Relaxed structures: amorphous Al38Ti37Hf19Zr6 oxide

A learned potential made each cell by melting and quenching, and DFT then relaxed it at 0 K.

A cell of the glass, with its volume free (Al14Hf7O65Ti13Zr2), relaxed in r2SCAN+rVV10:
101
Lattice="10.4735 0 0 0 10.4735 0 0 0 10.4735" pbc="T T T"
O 1.51 1.456 0.009
O 4.904 5.759 0.148
O 4.516 8.092 0.236
O 7.92 8.581 0.226
Ti 10.393 4.05 0.296
Ti 6.186 7.312 0.289
O 1.987 9.29 0.301
Al 2.937 2.508 0.389
O 8.578 3.316 0.415
Ti 6.182 4.253 0.353
Ti 1.206 7.67 0.432
Al 0.745 0.037 0.621
O 7.348 5.806 0.683
O 1.843 4.011 0.794
O 4.273 3.626 0.963
Hf 3.925 9.8 1.046
Ti 3.167 5.304 1.056
O 8.31 0.81 1.293
O 10.02 5.526 1.413
O 10.307 8.271 1.422
O 6.473 2.779 1.463
Al 7.352 9.75 1.622
O 5.751 10.442 1.601
O 3.477 1.288 1.665
O 2.084 6.778 1.756
Hf 8.71 7.108 1.752
O 10.291 2.98 2.088
O 6.633 7.803 2.135
Ti 8.232 2.527 2.235
O 0.465 0.338 2.3
Ti 5.171 1.848 2.518
O 3.035 8.905 2.931
O 3.449 5.417 3.002
O 8.328 9.223 2.996
Al 0.755 1.869 3.311
O 8.327 3.985 3.342
Al 2.557 7.093 3.45
Al 9.679 10.224 3.438
Hf 10.297 4.757 3.457
O 6.878 1.841 3.628
O 8.913 6.602 3.659
O 4.471 2.887 3.776
O 1.52 3.473 3.751
O 9.495 1.501 3.945
O 4.672 0.441 3.971
Al 3.163 3.986 4.031
O 0.936 6.441 4.119
Ti 6.923 7.53 4.146
O 6.02 6.007 4.223
Al 3.098 10.191 4.157
O 1.718 0.849 4.492
O 10.417 9.293 4.702
O 3.4 7.169 5.026
Hf 8.221 2.739 5.109
O 5.84 8.553 5.084
O 9.792 4.137 5.312
Al 4.655 5.969 5.325
Hf 10.04 7.403 5.414
Zr 5.598 1.289 5.533
O 3.633 4.516 5.64
O 7.549 0.789 5.781
O 8.031 7.637 5.805
O 3.007 9.669 5.83
O 6.404 3.315 6.052
Ti 1.048 10.262 6.124
Al 2.777 7.993 6.476
O 1.02 8.389 6.649
O 4.085 1.868 6.839
O 5.549 6.353 6.833
O 10.395 6.094 6.917
O 10.125 0.369 6.976
O 8.846 2.484 6.992
Hf 6.504 8.395 7.029
O 5.601 10.308 7.061
O 1.394 3.201 7.233
Al 8.421 0.65 7.302
Ti 3.274 3.462 7.341
Hf 9.954 4.093 7.404
Ti 6.399 4.552 7.461
O 2.496 6.503 7.487
O 8.05 5.019 7.6
O 2.002 0.456 7.81
O 3.981 8.491 7.79
O 8.169 9.298 7.892
Ti 3.868 10.467 7.892
O 4.398 4.671 8.148
Al 0.917 6.482 8.339
Al 1.393 1.903 8.687
Zr 4.144 6.636 8.738
O 7.655 1.148 8.873
O 6.248 7.432 8.918
O 2.963 2.761 9.085
O 10.228 2.604 9.179
O 6.413 3.746 9.197
O 0.19 5.043 9.217
O 0.005 7.719 9.301
Al 9.111 8.902 9.33
O 4.133 0.144 9.619
O 2.37 6.359 9.91
O 9.898 10.387 9.915
Ti 8.818 1.557 10.036

A cell of the glass, with its volume free (Al14Hf7O67Ti14Zr2), relaxed in r2SCAN+rVV10:
104
Lattice="10.8524 0 0 0 10.8524 0 0 0 10.8524" pbc="T T T"
O 7.356 5.595 0.323
Al 6.781 9.608 0.417
O 2.944 7.139 0.551
O 3.589 1.407 0.659
O 4.255 4.629 0.721
O 6.157 0.46 0.75
Al 1.839 1.923 0.808
O 2.345 9.56 1.029
O 9.615 3.734 1.069
Ti 5.955 4.266 1.195
Ti 3.974 8.473 1.183
O 10.219 9.768 1.235
Ti 2.625 5.021 1.394
Al 10.602 6.894 1.647
Ti 7.283 6.963 1.802
Ti 4.666 1.004 1.979
O 2.06 3.322 1.954
O 7.031 8.949 2.04
O 1.25 0.921 2.22
O 8.962 6.965 2.198
O 5.648 2.746 2.306
Ti 0.889 9.871 2.296
O 4.474 10.032 2.363
O 0.332 5.435 2.451
O 6.199 5.533 2.5
O 4.88 7.591 2.458
O 0.951 7.806 2.548
Al 9.96 4.15 2.712
O 2.942 5.821 3.152
O 3.739 1.505 3.591
Al 1.294 6.428 3.622
Ti 1.531 2.313 3.653
O 10.807 2.974 3.672
O 8.575 4.572 3.661
Hf 5.824 9.234 3.699
O 6.202 0.386 3.985
O 0.717 9.727 4.012
O 6.779 7.403 4.187
Zr 4.816 6.296 4.263
O 9.311 0.405 4.382
Hf 5.411 2.462 4.353
O 5.64 4.421 4.676
O 4.38 8.34 4.861
O 7.341 2.397 5.007
O 2.48 3.312 4.974
Ti 7.758 0.541 5.117
O 0.792 5.843 5.149
O 1.213 1.088 5.21
Al 10.78 10.698 5.195
Zr 7.659 4.526 5.309
Al 2.078 4.839 5.785
O 7.35 9.512 5.791
O 3.486 5.916 5.869
Ti 2.908 1.428 6.014
O 8.638 6.253 6.053
Ti 7.327 7.519 6.093
O 3.677 10.711 6.084
O 4.632 2.285 6.21
Al 3.489 9 6.225
O 5.938 6.406 6.351
O 9.214 3.686 6.526
O 1.803 8.724 6.464
O 10.147 9.898 6.649
O 8.126 0.903 6.971
O 1.21 4.454 7.261
Al 8.209 2.59 7.428
O 6.745 3.56 7.374
Hf 10.14 5.3 7.382
O 2.435 1.759 7.737
Al 5.095 3.14 7.673
O 4.299 8.407 7.701
Ti 0.501 8.757 7.66
O 10.71 7.154 7.751
Hf 4.278 6.254 7.851
Hf 8.237 9.927 7.922
O 7.611 8.013 7.98
O 3.86 4.277 8.111
O 6.28 10.522 8.552
O 8.554 5.577 8.829
O 2.418 6.268 8.805
Al 4.884 9.523 8.919
O 9.959 9.484 9.021
O 5.026 2 9.062
O 8.504 2.306 9.147
Ti 1.72 4.46 9.082
O 10.649 4.328 9.185
O 5.675 6.41 9.163
Ti 3.171 1.588 9.349
O 1.543 8.707 9.344
O 3.517 10.552 9.337
Al 7.348 6.73 9.431
Hf 6.794 1.338 9.928
O 2.286 3.055 10.16
Al 1.599 7.088 10.185
Al 2.062 10.088 10.234
O 8.058 10.416 10.217
O 1.413 0.825 10.284
Hf 8.751 4.076 10.255
O 5.206 8.924 10.624
O 7.787 7.988 10.742
Ti 9.497 8.961 10.665
O 6.901 3.148 10.833
O 1.441 5.34 10.85
O 10.683 7.402 10.82

A cell of the glass, with its volume free (Al14Hf7O65Ti13Zr2), relaxed in r2SCAN+rVV10:
101
Lattice="10.4734 0 0 0 10.4734 0 0 0 10.4734" pbc="T T T"
Al 5.01 0.139 0.08
O 5.14 6.677 0.148
O 3.894 1.521 0.242
O 0.885 1.593 0.233
Al 8.607 4.404 0.297
Ti 8.288 0.991 0.479
Al 0.748 10.394 0.626
O 9.525 10.042 0.854
Hf 3.592 5.544 1.002
O 2.976 7.854 1.015
O 7.77 8.012 1.047
O 8.563 2.704 1.252
Ti 0.728 3.227 1.342
O 2.473 3.633 1.335
Al 6 7.792 1.333
O 7.363 5.189 1.354
O 5.41 9.496 1.405
Ti 3.981 2.311 1.941
O 4.873 4.086 1.961
O 10.365 4.663 2.241
O 0.314 7.693 2.23
O 1.485 10.004 2.157
O 7.823 0.461 2.301
O 5.518 1.57 2.385
Al 1.994 8.322 2.381
O 5.412 6.675 2.635
Hf 8.901 8.99 2.612
O 0.298 2.03 2.728
Ti 6.267 4.909 2.763
Al 6.124 10.429 2.839
O 2.84 5.862 2.851
O 2.987 1.358 3.151
Zr 8.72 2.135 3.299
Ti 0.005 6.176 3.309
O 7.031 8.928 3.41
Al 1.176 0.696 3.507
O 7.433 3.692 3.655
O 8.888 7.186 3.717
O 3.055 8.355 3.795
O 9.837 10.336 3.942
Ti 3.941 6.83 3.954
O 5.191 10.205 4.361
O 5.261 4.607 4.565
O 7.391 1.347 4.708
O 1.03 6.704 4.671
Al 3.726 0.672 4.79
O 9.543 5.144 5.022
O 1.855 0.488 5.099
O 4.476 2.301 5.091
O 9.754 2.265 5.127
Ti 6.28 2.926 5.056
O 5.409 7.459 5.105
Al 6.313 8.975 5.073
O 1.775 3.67 5.196
Ti 3.554 3.976 5.479
Ti 9.02 6.927 5.597
O 3.418 6.068 5.677
O 7.984 9.017 5.848
Hf 8.978 0.409 5.897
Ti 0.047 3.85 5.894
O 3.758 0.008 6.474
O 10.211 7.95 6.52
O 7.643 6.695 6.629
Hf 1.663 7.007 6.588
O 6.837 3.222 6.671
Al 1.973 0.152 6.828
Ti 4.936 6.848 6.815
O 3.765 3.745 7.168
O 0.787 5.308 7.201
O 5.842 8.815 7.172
O 0.012 0.23 7.327
O 7.604 0.627 7.285
O 1.852 8.952 7.342
O 9.835 3.227 7.464
Al 7.525 8.222 7.609
O 5.607 5.45 7.652
Al 4.86 10.234 7.752
O 3.5 7.151 7.874
O 2.177 1.388 8.091
Al 0.131 8.935 8.133
O 5.148 1.487 8.273
Hf 7.106 2.158 8.367
O 0.851 7.239 8.646
O 8.904 8.677 8.726
Hf 0.365 2.126 8.763
Hf 3.54 2.778 8.889
O 1.744 3.684 8.965
O 7.019 7.105 9.054
Ti 0.668 5.336 9.156
O 8.912 1.581 9.341
O 4.251 9.586 9.306
Ti 6.049 5.424 9.392
O 7.354 4.029 9.458
Zr 2.64 8.07 9.514
O 1.125 9.461 9.706
O 4.515 4.33 9.841
Al 8.472 7.466 9.991
O 2.137 5.918 10.14
O 9.413 5.989 10.058
O 6.638 0.816 10.187
O 10.245 3.806 10.198

A cell of the glass, with its volume free (Al14Hf7O67Ti14Zr2), relaxed in r2SCAN+rVV10:
104
Lattice="10.3761 0 0 0 10.3761 0 0 0 10.3761" pbc="T T T"
O 0.334 0.189 0.061
O 3.961 3.586 0.298
O 3.374 8.64 0.314
O 0.79 8.065 0.638
O 5.846 8.853 0.605
O 6.921 3.333 0.772
O 1.544 5.386 0.784
Al 7.497 9.323 0.902
Ti 4.781 7.365 1.046
Al 5.908 1.826 1.151
O 6.418 6.442 1.222
Ti 0.166 1.995 1.368
O 1.939 1.964 1.407
O 7.26 0.612 1.505
O 4.48 0.718 1.486
Al 8.166 6.576 1.599
O 9.921 6.287 1.747
O 4.077 5.647 1.785
O 8.528 8.363 1.948
O 10.135 3.584 2.25
Hf 5.916 4.647 2.16
Al 0.053 7.995 2.352
O 5.153 2.822 2.539
Al 0.834 5.153 2.455
O 9.663 0.934 2.558
O 7.84 5.105 2.681
Hf 3.329 1.951 2.809
O 4.692 7.846 2.887
O 1.675 6.786 3.029
O 1.079 9.366 3.001
Al 7.9 0.702 3.244
O 2.317 4.198 3.206
O 7.624 2.428 3.567
Zr 3.433 6.137 3.714
Ti 8.774 3.745 3.756
Al 0.289 0.285 3.936
O 3.71 0.251 3.944
O 6.539 9.913 3.954
O 1.563 1.605 4.097
O 5.416 5.274 4.093
O 0.067 5.039 4.172
O 10.13 7.759 4.184
Ti 4.708 9.105 4.33
Al 1.472 8.26 4.452
O 8.932 10.311 4.602
O 7.825 7.252 4.702
O 3.179 7.907 4.743
O 3.559 2.669 4.93
O 9.863 2.681 5.026
Hf 1.448 3.636 4.997
Al 6.471 6.249 5.169
O 8.03 4.762 5.279
Ti 7.648 9.114 5.331
Zr 9.569 6.367 5.523
O 1.186 9.861 5.511
O 5.78 7.982 5.627
O 3.024 5.146 5.661
Hf 2.853 0.838 5.776
O 1.118 7.382 6.239
O 4.145 9.732 6.169
Hf 4.662 3.709 6.279
Al 10.027 1.999 6.611
O 0.743 4.908 6.611
O 5.937 5.364 6.622
O 1.444 2.252 6.704
O 6.46 2.831 6.686
O 8.897 8.434 6.71
O 6.961 10.323 6.687
Al 7.604 4.334 7.017
Al 2.32 6.239 7.019
Ti 0.36 8.913 7.141
Al 4.966 8.491 7.242
O 4.19 1.818 7.258
O 9.907 0.443 7.429
O 8.539 5.983 7.376
O 3.878 7.055 7.438
O 9.217 3.272 7.6
Ti 6.118 1.117 7.747
O 4.066 4.341 8.123
Al 5.191 5.952 8.23
O 6.324 7.444 8.201
O 1.765 9.263 8.22
Ti 0.469 4.203 8.33
Ti 8.178 7.464 8.465
O 5.165 9.836 8.477
O 10.188 7.769 8.645
O 6.928 4.532 8.743
O 1.654 5.869 8.737
O 7.546 1.767 8.818
Hf 3.504 2.378 9.143
Hf 9.137 0.57 9.241
O 1.756 3.364 9.275
O 9.705 4.75 9.642
O 8.08 9.35 9.604
O 2.876 0.558 9.702
O 5.333 1.549 9.74
Ti 8.026 3.505 9.7
O 4.414 6.277 9.835
Ti 1.72 9.431 10.033
Ti 0.147 6.53 10.132
O 8.508 6.774 10.149
Ti 3.023 5.05 10.189
O 9.473 2.31 10.251
Ti 4.533 10.087 10.258

A cell of the glass, with its volume free (Al14Hf7O67Ti13Zr3), relaxed in r2SCAN+rVV10:
104
Lattice="10.4893 0 0 0 10.4893 0 0 0 10.4893" pbc="T T T"
O 7.209 1.735 0.131
O 1.016 1.332 0.223
Al 6.745 7.919 0.15
Zr 10.282 4.793 0.34
O 2.863 9.352 0.486
O 0.39 8.84 0.659
Ti 2.194 2.771 0.768
O 6.856 9.705 0.94
Ti 9.369 7.705 0.972
O 4.789 1.166 1.114
Hf 6.168 5.259 1.098
Al 0.277 0.068 1.208
O 1.738 4.541 1.202
O 2.196 7.083 1.182
Zr 4.754 9.542 1.162
O 9.047 0.477 1.389
Ti 8.29 2.504 1.359
O 7.613 6.808 1.369
O 5.29 7.428 1.38
O 7.823 4.239 1.646
O 10.079 6.193 1.871
O 10.091 3.145 2.129
O 5.039 3.736 2.082
Al 2.067 8.622 2.068
O 2.525 2.228 2.456
Al 2.022 5.868 2.476
O 8.847 8.542 2.525
Al 7.734 10.101 2.561
O 1.308 10.204 2.639
O 7.098 1.632 2.691
Al 5.3 2.05 2.654
O 3.737 8.791 2.9
O 3.714 5.812 3.073
Al 4.793 7.189 3.073
O 6.191 5.81 3.212
O 6.069 9.661 3.212
Zr 8.256 6.424 3.421
O 1.427 7.551 3.474
Al 4.937 4.557 3.706
Ti 0.02 3.592 3.847
O 1.545 4.712 3.807
Hf 2.26 0.948 3.955
O 4.375 1.112 3.99
O 8.374 0.181 4.195
O 5.929 3.078 4.322
O 9.594 5.236 4.293
Al 7.583 1.855 4.447
O 0.585 1.777 4.6
O 8.84 2.992 4.783
O 5.081 7.523 4.806
O 8.068 7.85 4.838
Hf 4.849 9.546 4.777
Ti 1.571 8.179 5.143
O 3.929 4.191 5.174
Al 8.89 9.361 5.224
O 2.73 9.673 5.175
O 7.378 5.527 5.509
Ti 2.263 4.922 5.679
O 0.058 9 5.682
Hf 4.764 2.392 5.911
O 0.697 3.895 5.903
O 6.77 1.533 6.001
O 2.691 1.847 6.044
O 2.172 6.692 5.964
Ti 6.661 7.082 6.097
O 6.271 9.066 6.215
Hf 9.056 4.428 6.288
Al 0.882 2.133 6.373
O 4.689 0.345 6.573
O 8.621 10.087 6.863
Ti 6.786 0.077 7.104
O 9.981 5.977 7.111
O 9.913 2.61 7.432
O 5.393 6.29 7.375
O 1.014 0.644 7.515
O 2.673 4.489 7.503
O 7.769 7.447 7.55
Ti 3.012 0.143 7.554
O 5.284 3.127 7.749
Al 10.141 9.992 7.809
O 7.794 4.358 7.88
O 2.876 8.931 8.135
Ti 6.183 4.725 8.34
Ti 9.343 7.07 8.35
O 0.19 8.44 8.465
O 6.548 0.429 8.833
Al 4.932 7.24 8.823
O 3.688 0.996 8.914
O 9.427 0.425 9.216
Ti 10.314 2.118 9.158
Ti 2.504 4.83 9.197
O 3.452 6.494 9.338
O 1.038 6.022 9.519
O 1.082 3.501 9.551
Hf 5.275 2.033 9.737
O 6.229 6.314 9.733
Hf 1.929 7.927 9.729
O 5.351 8.692 9.687
O 9.106 6.172 9.949
O 6.02 3.923 10.026
O 8.346 8.583 9.988
O 3.541 3.355 10.12
Al 7.921 0.024 10.178
O 9.206 3.109 10.166

A cell of the glass, with its volume free (Al14Hf7O67Ti14Zr2), relaxed in r2SCAN+rVV10:
104
Lattice="10.578 0 0 0 10.578 0 0 0 10.578" pbc="T T T"
O 1.664 8.748 0.002
O 1.925 3.798 0.103
O 4.044 2.695 0.229
Al 5.325 9.632 0.307
Ti 0.164 3.593 0.44
O 9.533 5.06 0.433
O 10.364 1.827 0.634
O 3.395 6.021 0.801
O 8.965 7.815 0.941
Ti 1.175 0.208 1.128
O 5.713 0.587 1.116
Ti 5.694 2.565 1.072
O 4.524 8.25 1.128
O 10.264 9.764 1.104
Al 3.388 4.222 1.153
Ti 8.222 6.178 1.205
O 6.34 6.449 1.327
Hf 2.502 7.778 1.737
O 5.054 4.141 1.917
O 0.856 6.772 2.045
Al 8.76 9.232 2.115
O 6.909 9.04 2.175
O 8.307 0.435 2.29
O 2.436 9.838 2.267
Ti 9.546 1.795 2.356
O 8.33 3.111 2.369
O 0.347 3.741 2.405
O 0.899 1.226 2.722
O 2.745 4.262 2.844
O 8.837 5.988 2.848
Ti 6.402 0.219 2.951
O 6.06 2.201 3.009
Hf 5.554 7.619 2.973
O 3.394 1.925 3.068
Al 1.789 2.753 3.191
Ti 0.063 5.513 3.236
O 3.581 7.327 3.446
O 4.907 9.881 3.444
Al 3.375 0.213 3.469
O 9.224 8.781 3.733
Hf 4.431 3.895 3.951
Ti 7.655 2.58 4.079
O 5.616 5.669 4.116
O 9.421 1.851 4.269
O 1.338 6.04 4.531
O 7.045 0.827 4.728
O 6.497 8.01 4.703
O 10.026 4.699 4.818
O 1.469 2.855 4.948
Al 2.85 6.923 5.117
O 1.97 8.504 5.144
O 3.063 0.345 5.202
O 7.508 3.734 5.349
Zr 8.459 8.316 5.428
Al 0.097 1.866 5.489
O 4.681 2.561 5.471
O 3.35 5.029 5.487
Ti 6.188 6.366 5.75
O 8.039 6.254 5.8
O 0.273 0.242 6.095
Hf 1.22 4.642 6.056
Al 8.864 4.685 6.169
Ti 1.899 9.839 6.21
O 4.452 7.245 6.305
Al 7.067 0.693 6.495
Ti 4.067 1.329 6.579
O 10.07 3.042 6.64
O 9.995 8.126 6.645
O 8.279 10.041 6.655
O 5.486 0.073 6.917
O 5.688 5.028 7.031
O 2.039 6.57 6.972
O 10.275 5.568 7.275
O 6.856 7.892 7.381
O 2.446 1.354 7.52
O 3.202 9.442 7.471
O 7.445 1.989 7.622
Hf 3.813 5.633 7.629
Al 0.553 7.268 7.648
Ti 9.862 10.038 7.712
O 2.414 4.137 7.901
O 8.223 4.29 7.928
Zr 5.05 8.813 7.909
Al 9.159 2.583 8.089
O 0.997 9.19 8.132
O 4.653 2.422 8.174
Hf 6.299 3.579 8.439
O 9.768 0.992 8.522
Al 7.7 7.982 8.949
O 4.119 7.23 8.966
Hf 2.823 2.516 9.114
Ti 9.461 5.372 9.069
O 10.197 3.568 9.221
O 9.145 8.961 9.177
Al 2.438 9.762 9.188
O 0.096 6.868 9.353
O 4.949 4.959 9.463
O 7.922 6.334 9.553
O 4.183 9.95 9.592
O 6.322 8.68 9.761
O 1.961 0.751 10.081
O 6.8 3.094 10.324
Al 10.374 8.341 10.424
Ti 4.929 6.496 10.505
